Relaxed surfaces of KTh3As6Y4Te2 (R-3m)

Miller indices refer to the conventional cell with roughly a = 4.2 Å, c = 86.5 Å. A slab's termination, or an adsorbate's site, needn't be the most stable one. Unless it was free, the lattice is the bulk crystal's, which may come from another functional.

A (0001) slab with K2Te4Y2 beyond the crystal's formula (12 As, 4 K, 8 Te, 6 Th and 10 Y atoms), relaxed in r2SCAN:
40
Lattice="4.2406 0 0 0 7.3449 0 0 0 52.8701" pbc="T T F"
Y 0 0.153 8.376
Te 2.12 5.736 9.153
Te 0 2.493 9.76
K 0 4.931 12.035
K 2.12 1.188 12.065
Te 2.12 3.674 14.487
Te 0 7.337 14.503
Y 0 2.45 16.303
Y 2.12 6.113 16.313
As 2.12 1.223 17.956
As 0 4.892 17.96
Th 2.12 3.668 19.72
Th 0 7.343 19.718
As 0 2.446 21.439
As 2.12 6.119 21.437
Y 2.12 1.222 23.059
Y 0 4.896 23.059
As 0 0 24.709
As 2.12 3.672 24.709
Th 0 2.448 26.435
Th 2.12 6.121 26.435
As 2.12 1.225 28.161
As 0 4.897 28.161
Y 0 0.002 29.811
Y 2.12 3.673 29.811
As 0 2.45 31.433
As 2.12 6.123 31.431
Th 2.12 1.226 33.152
Th 0 4.901 33.15
As 0 0.001 34.915
As 2.12 3.677 34.91
Y 0 2.456 36.557
Y 2.12 6.119 36.567
Te 2.12 1.232 38.367
Te 0 4.895 38.383
K 0 0.036 40.805
K 2.12 3.638 40.835
Te 2.12 6.076 43.111
Te 0 2.833 43.717
Y 2.12 1.071 44.494

A (0001) slab with K2Te4 beyond the crystal's formula (12 As, 4 K, 8 Te, 6 Th and 8 Y atoms), relaxed in r2SCAN:
38
Lattice="4.2406 0 0 0 7.3449 0 0 0 49.2423" pbc="T T F"
Te 0.006 2.568 7.6
Te 0.006 7.242 7.634
K 2.126 1.232 10.123
K 0.004 4.895 10.206
Te 0.003 2.443 12.68
Te 2.123 6.121 12.671
Y 2.123 3.669 14.474
Y 0.002 7.344 14.477
As 2.122 1.221 16.144
As 0.002 4.895 16.145
Th 0.002 2.447 17.904
Th 2.122 6.119 17.904
As 2.122 3.672 19.622
As 0.001 7.344 19.622
Y 2.121 1.223 21.244
Y 0.001 4.895 21.244
As 0.001 2.447 22.895
As 2.121 6.12 22.895
Th 0 0 24.621
Th 2.12 3.672 24.621
As 2.12 1.225 26.348
As 4.24 4.897 26.347
Y 4.239 2.45 27.999
Y 2.119 6.121 27.998
As 4.239 0.001 29.62
As 2.119 3.673 29.62
Th 2.119 1.225 31.338
Th 4.239 4.898 31.338
As 4.239 2.45 33.097
As 2.118 6.124 33.098
Y 4.238 0.001 34.765
Y 2.118 3.676 34.768
Te 2.118 1.224 36.571
Te 4.238 4.902 36.562
K 4.236 2.45 39.036
K 2.115 6.113 39.119
Te 4.235 0.103 41.608
Te 4.235 4.776 41.642

A (0001) slab with Te4 beyond the crystal's formula (12 As, 2 K, 8 Te, 6 Th and 8 Y atoms), relaxed in r2SCAN:
36
Lattice="4.2406 0 0 0 7.3449 0 0 0 49.2423" pbc="T T F"
Te 0 3.324 6.854
Te 2.12 1.564 7.266
K 0 2.44 10.244
Te 2.12 1.2 12.68
Te 0 4.918 12.671
Y 2.12 3.68 14.413
Y 0 7.334 14.437
As 0 2.448 16.156
As 2.12 6.119 16.158
Th 2.12 1.224 17.904
Th 0 4.894 17.907
As 0 -0.001 19.62
As 2.12 3.671 19.622
Y 0 2.447 21.246
Y 2.12 6.12 21.246
As 2.12 1.224 22.897
As 0 4.897 22.896
Th 0 0 24.621
Th 2.12 3.672 24.621
As 0 2.448 26.346
As 2.12 6.121 26.346
Y 2.12 1.225 27.996
Y 0 4.898 27.996
As 0 0.001 29.622
As 2.12 3.674 29.62
Th 0 2.451 31.335
Th 2.12 6.121 31.338
As 2.12 1.226 33.084
As 0 4.897 33.086
Y 0 0.011 34.805
Y 2.12 3.665 34.83
Te 0 2.427 36.572
Te 2.12 6.145 36.563
K 0 4.905 38.998
Te 2.12 5.781 41.976
Te 0 4.021 42.388

A (0001) slab (12 As, 2 K, 4 Te, 6 Th and 8 Y atoms), relaxed in r2SCAN:
32
Lattice="4.2406 0 0 0 7.3449 0 0 0 44.3671" pbc="T T F"
K 0 7.342 8.177
Te 0 2.505 10.219
Te 2.12 6.059 10.253
Y 2.12 1.24 12.016
Y 0 4.878 12.081
As 0 0.005 13.698
As 2.12 3.664 13.711
Th 0 2.444 15.467
Th 2.12 6.122 15.462
As 2.12 1.221 17.186
As 0 4.897 17.182
Y 2.12 3.672 18.806
Y 0 7.343 18.805
As 0 2.448 20.456
As 2.12 6.12 20.457
Th 2.12 1.224 22.184
Th 0 4.897 22.184
As 0 0 23.911
As 2.12 3.673 23.91
Y 0 2.45 25.562
Y 2.12 6.121 25.561
As 2.12 1.227 27.181
As 0 4.896 27.185
Th 0 0.005 28.9
Th 2.12 3.672 28.905
As 0 2.444 30.669
As 2.12 6.129 30.656
Y 0 4.915 32.286
Y 2.12 1.208 32.351
Te 2.12 3.734 34.114
Te 0 7.288 34.148
K 0 2.451 36.19

A (0001) slab with As6Te2Th3Y4 beyond the crystal's formula (12 As, 1 K, 4 Te, 6 Th and 8 Y atoms), relaxed in r2SCAN:
31
Lattice="4.2406 0 0 -2.1203 3.6725 0 0 0 68.2391" pbc="T T F"
Te 0 0 7.781
Y 0 2.448 9.436
As 2.12 1.224 11.292
Th 0 0 12.982
As 0 2.448 14.717
Y 2.12 1.224 16.366
As 0 0 18
Th 0 2.448 19.722
As 2.12 1.224 21.457
Y 0 0 23.112
As 0 2.448 24.731
Th 2.12 1.224 26.453
As 0 0 28.214
Y 0 2.448 29.864
Te 2.12 1.224 31.679
K 0 0 34.12
Te 0 2.448 36.56
Y 2.12 1.224 38.375
As 0 0 40.025
Th 0 2.448 41.786
As 2.12 1.224 43.508
Y 0 0 45.127
As 0 2.448 46.782
Th 2.12 1.224 48.517
As 0 0 50.239
Y 0 2.448 51.873
As 2.12 1.224 53.522
Th 0 0 55.257
As 0 2.448 56.947
Y 2.12 1.224 58.803
Te 0 0 60.458

A (0001) slab with K beyond the crystal's formula (6 As, 2 K, 2 Te, 3 Th and 4 Y atoms), relaxed in r2SCAN:
17
Lattice="4.2406 0 0 -2.1203 3.6725 0 0 0 44.3671" pbc="T T F"
K 0 0 7.952
Te 0 2.448 10.24
Y 2.12 1.224 12.098
As 0 0 13.701
Th 0 2.448 15.459
As 2.12 1.224 17.186
Y 0 0 18.809
As 0 2.448 20.455
Th 2.12 1.224 22.184
As 0 0 23.912
Y 0 2.448 25.558
As 2.12 1.224 27.181
Th 0 0 28.909
As 0 2.448 30.666
Y 2.12 1.224 32.269
Te 0 0 34.127
K 0 2.448 36.415
